Relaxed structures: I41/amd Sn(100) on R32 Ni3S2(10-11)

5 cells of Sn(100) on 6 of Ni3S2(10-11), with [012] along [1-321]; the film is strained by +4.7% and −0.3% in the plane and −2.3% along its normal. The learned potential PET-MAD placed the film on the substrate, for up to three pairs of terminations. DFT then relaxed up to 6 Å on each side of the interface, with the rest of the substrate held and the rest of the film rigid, and the same atoms of each slab alone.

The interface (Ni54S36Sn40), relaxed in r2SCAN+rVV10:
130
Lattice="-3.9434 8.0423 0 -8.1207 -8.0423 0 0 0 34.56" pbc="T T F"
S -7.105 -6.992 6.892
S -7.066 -2.97 6.892
S -3.045 -2.97 6.892
S -7.027 1.051 6.892
S -3.006 1.051 6.892
S -2.967 5.072 6.892
Ni -9.087 -3.802 7.025
Ni -5.066 -3.802 7.025
Ni -9.048 0.219 7.025
Ni -5.027 0.219 7.025
Ni -1.005 0.219 7.025
Ni -4.988 4.24 7.025
Ni -7.023 -4.97 7.885
Ni -11.005 -0.949 7.885
Ni -6.984 -0.949 7.885
Ni -2.962 -0.949 7.885
Ni -6.945 3.072 7.885
Ni -2.924 3.072 7.885
S -9.02 -4.945 8.915
S -4.999 -4.945 8.915
S -8.981 -0.924 8.915
S -4.96 -0.924 8.915
S -0.939 -0.923 8.915
S -4.921 3.098 8.915
Ni -8 -6.933 8.982
Ni -7.96 -2.912 8.982
Ni -3.939 -2.912 8.982
Ni -7.921 1.109 8.982
Ni -3.9 1.109 8.982
Ni -3.861 5.13 8.982
Ni -9.048 -3.977 10.914
Ni -5.027 -3.977 10.914
Ni -9.009 0.044 10.914
Ni -4.988 0.044 10.914
Ni -0.967 0.044 10.914
Ni -4.949 4.065 10.914
S -7.015 -2.98 10.96
S -10.997 1.042 10.96
S -6.976 1.042 10.96
S -2.955 1.042 10.96
S -6.937 5.063 10.96
S -2.916 5.063 10.96
Ni -7.027 -5.009 11.939
Ni -11.009 -0.988 11.939
Ni -6.987 -0.988 11.939
Ni -2.966 -0.988 11.939
Ni -6.948 3.034 11.939
Ni -2.927 3.034 11.939
S -9.056 -4.995 12.918
S -9.008 -0.99 12.905
S -4.994 -0.97 12.92
S -4.946 3.039 12.908
S -8.973 3.054 12.921
S -4.915 7.075 12.922
Ni -8.086 -6.993 12.96
Ni -8.03 -2.983 12.97
Ni -4.024 -2.97 12.961
Ni -3.972 1.042 12.973
Ni -7.99 1.057 12.962
Ni -3.932 5.079 12.961
Ni -9.102 -4.042 14.931
Ni -5.079 -3.993 14.947
S -3.052 -3.017 14.936
Ni -9.066 -0.006 14.871
Ni -5.021 -0.017 14.939
Ni -1.019 0.022 14.949
S -11.053 0.997 14.928
Ni -5.009 4.03 14.88
S -7.086 -3.056 14.994
S -7.02 0.985 14.97
S -3.024 0.969 15.005
S -2.974 5.008 14.979
Ni -7.099 -5.108 16.023
Ni -7.026 -1.057 15.97
Ni -3.021 -1.083 16.039
Ni -11.064 -0.975 15.986
Ni -6.998 3.039 15.967
Ni -2.985 2.967 15.976
S -9.056 -0.996 16.84
S -9.099 -5.069 16.913
S -5.012 -0.983 16.945
S -0.985 -0.958 16.903
Ni -8.119 0.993 16.936
S -9.006 3.018 16.867
S -5 3.071 16.866
Ni -4.064 5.053 16.977
Ni -8.209 -3.03 17.105
Ni -4.12 1.02 17.139
Ni -4.363 -3.024 17.723
Ni -8.267 -7.058 17.752
Sn -6.503 -2.559 19.104
Sn -2.282 0.961 19.175
Sn -9.458 -3.593 19.439
Sn -10.958 -0.62 19.398
Sn -7.975 0.151 19.419
Sn -2.826 -1.932 19.463
Sn -5.244 1.545 19.485
Sn -4.38 4.467 19.52
Sn -7.06 -5.616 19.591
Sn -7.987 3.222 19.608
Sn -1.996 1.839 22.14
Sn -6.145 -2.586 22.151
Sn -5.288 0.377 22.291
Sn -3.644 6.775 22.253
Sn -7.113 -6.349 22.418
Sn -9.116 -2.799 22.406
Sn -2.738 -1.29 22.356
Sn -8.331 0.355 22.408
Sn -4.52 3.526 22.407
Sn -7.565 3.759 22.473
Sn -6.768 -5.119 25.26
Sn -9.448 -3.859 25.262
Sn -2.998 -2.25 25.262
Sn -5.933 -1.902 25.26
Sn -8.612 -0.642 25.262
Sn -11.547 -0.294 25.26
Sn -2.163 0.967 25.262
Sn -5.097 1.315 25.26
Sn -7.777 2.575 25.262
Sn -4.262 4.532 25.26
Sn -7.16 -6.65 27.893
Sn -6.325 -3.433 27.893
Sn -9.048 -2.326 27.898
Sn -2.599 -0.718 27.898
Sn -5.489 -0.216 27.893
Sn -8.213 0.891 27.898
Sn -1.763 2.499 27.898
Sn -4.654 3.001 27.893
Sn -7.377 4.108 27.898
Sn -3.818 6.218 27.893

The strained slab of I41/amd Sn(100) alone (Sn40), relaxed in r2SCAN+rVV10:
40
Lattice="-3.9434 8.0423 0 -8.1207 -8.0423 0 0 0 21.6" pbc="T T F"
Sn -9.581 -4.343 6.648
Sn -5.85 -1.565 6.589
Sn -2.202 0.875 6.609
Sn -7.839 2.349 6.606
Sn -4.1 4.982 6.637
Sn -6.629 -4.474 6.677
Sn -3.093 -2.742 6.739
Sn -11.485 -0.233 6.695
Sn -8.607 -0.605 7.019
Sn -5.06 1.437 7.017
Sn -7.098 -6.339 9.065
Sn -2.624 -0.886 9.125
Sn -9.158 -2.77 9.227
Sn -4.521 3.51 9.28
Sn -6.235 -3.067 9.388
Sn -1.851 2.226 9.426
Sn -7.447 3.797 9.386
Sn -5.471 -0.158 9.486
Sn -8.231 0.901 9.534
Sn -3.717 6.505 9.455
Sn -6.756 -5.087 12.295
Sn -9.436 -3.826 12.297
Sn -2.986 -2.218 12.297
Sn -5.921 -1.87 12.295
Sn -8.6 -0.61 12.297
Sn -11.535 -0.262 12.295
Sn -2.15 0.999 12.297
Sn -5.085 1.347 12.295
Sn -7.765 2.607 12.297
Sn -4.25 4.564 12.295
Sn -7.148 -6.618 14.928
Sn -6.312 -3.401 14.928
Sn -9.036 -2.294 14.934
Sn -2.586 -0.685 14.934
Sn -5.477 -0.184 14.928
Sn -8.201 0.923 14.934
Sn -1.751 2.532 14.934
Sn -4.641 3.033 14.928
Sn -7.365 4.14 14.934
Sn -3.806 6.25 14.928
